Relaxed structures from a DFT study of rutile TiO2 with 2 Y for Ti and 1 O vacancy in 8 formula units; lowest arrangement found, (110) film clamped to the lattice of MoO2

They can include metastable forms, forms that only their symmetry keeps from distorting, and reference structures, such as a clean host or a free molecule. Many lattices were held, and may come from another functional. Learned potentials proposed many of the starting structures, and made any amorphous part.

A crystal, started in the rutile structure (Ti6Y2O15), relaxed in PBEsol while clamped as a (110) film:
{"group": "C2", "cell": {"a": 12.865, "b": 8.033, "c": 6.478, "beta": 120.23}, "sites": [["O", "2a", 0, 0.5602, 0], ["O", "2b", 0, 0.0735, 0.5], ["O", "2b", 0, 0.4119, 0.5], ["O", "4c", 0.098, 0.7972, 0.3466], ["O", "4c", 0.1134, 0.2802, 0.328], ["O", "4c", 0.1186, 0.2282, 0.9453], ["O", "4c", 0.1189, 0.7427, 0.7815], ["O", "4c", 0.2443, 0.8985, 0.1947], ["O", "4c", 0.2497, 0.5889, 0.2908], ["Ti", "2a", 0, 0.3242, 0], ["Ti", "2b", 0, 0.8441, 0.5], ["Ti", "4c", 0.121, 0.2591, 0.6518], ["Ti", "4c", 0.1321, 0.7209, 0.103], ["Y", "4c", 0.2435, 0.6496, 0.6686]]}

A crystal, started in the rutile structure (Ti6Y2O15), relaxed in r2SCAN+rVV10 while clamped as a (110) film:
{"group": "C2", "cell": {"a": 12.897, "b": 7.96, "c": 6.493, "beta": 120.23}, "sites": [["O", "2a", 0, 0.5591, 0], ["O", "2b", 0, 0.0741, 0.5], ["O", "2b", 0, 0.4144, 0.5], ["O", "4c", 0.0954, 0.8033, 0.3343], ["O", "4c", 0.1151, 0.284, 0.3329], ["O", "4c", 0.1175, 0.2229, 0.9475], ["O", "4c", 0.1193, 0.739, 0.7741], ["O", "4c", 0.2449, 0.8993, 0.1846], ["O", "4c", 0.2484, 0.5893, 0.2839], ["Ti", "2a", 0, 0.3217, 0], ["Ti", "2b", 0, 0.8438, 0.5], ["Ti", "4c", 0.1209, 0.2597, 0.6566], ["Ti", "4c", 0.1308, 0.7226, 0.0929], ["Y", "4c", 0.2427, 0.6453, 0.6563]]}

A crystal, started in the rutile structure (15 O, 6 Ti and 2 Y atoms), relaxed in r2SCAN+rVV10 while clamped as a (110) film:
23
Lattice="4.9398 6.1199 -0.4958 4.5914 -4.5911 0 -4.7656 -0.7644 -5.3238" pbc="T T T"
O 2.759 -1.189 -5.418
O -1.174 -2.608 -5.283
O 1.733 4.77 -4.559
O 3.884 1.302 -4.308
Ti 2.684 3.122 -4.344
Ti 1.759 -2.255 -4.203
O 0.472 -0.793 -4.103
O -1.045 1.425 -3.944
O 1.562 2.082 -3.065
Ti 0.332 0.703 -3.035
Ti 5.028 1.275 -2.929
O 3.41 3.999 -2.829
O 1.27 -3.36 -2.668
O 5.316 -0.245 -1.856
O 1.875 -0.849 -1.725
O 3.866 1.865 -1.657
Ti 2.26 3.274 -1.628
O 3.885 -3.95 -1.518
Ti 2.437 -2.574 -1.285
Y 4.821 5.185 -0.603
O 6.226 3.206 -0.466
Y 3.387 0.369 -0.184
O 1.59 1.997 -0.203

A crystal, started in the rutile structure (Ti6Y2O15), relaxed in LDA while clamped as a (110) film:
{"group": "C2", "cell": {"a": 12.802, "b": 7.9, "c": 6.463, "beta": 120.32}, "sites": [["O", "2a", 0, 0.56, 0], ["O", "2b", 0, 0.074, 0.5], ["O", "2b", 0, 0.4143, 0.5], ["O", "4c", 0.0975, 0.798, 0.3447], ["O", "4c", 0.1127, 0.2815, 0.329], ["O", "4c", 0.1191, 0.7411, 0.7814], ["O", "4c", 0.1191, 0.2271, 0.9466], ["O", "4c", 0.244, 0.8994, 0.1919], ["O", "4c", 0.2499, 0.0882, 0.708], ["Ti", "2a", 0, 0.3226, 0], ["Ti", "2b", 0, 0.8424, 0.5], ["Ti", "4c", 0.1209, 0.2593, 0.6534], ["Ti", "4c", 0.1319, 0.721, 0.1009], ["Y", "4c", 0.2433, 0.6501, 0.6651]]}
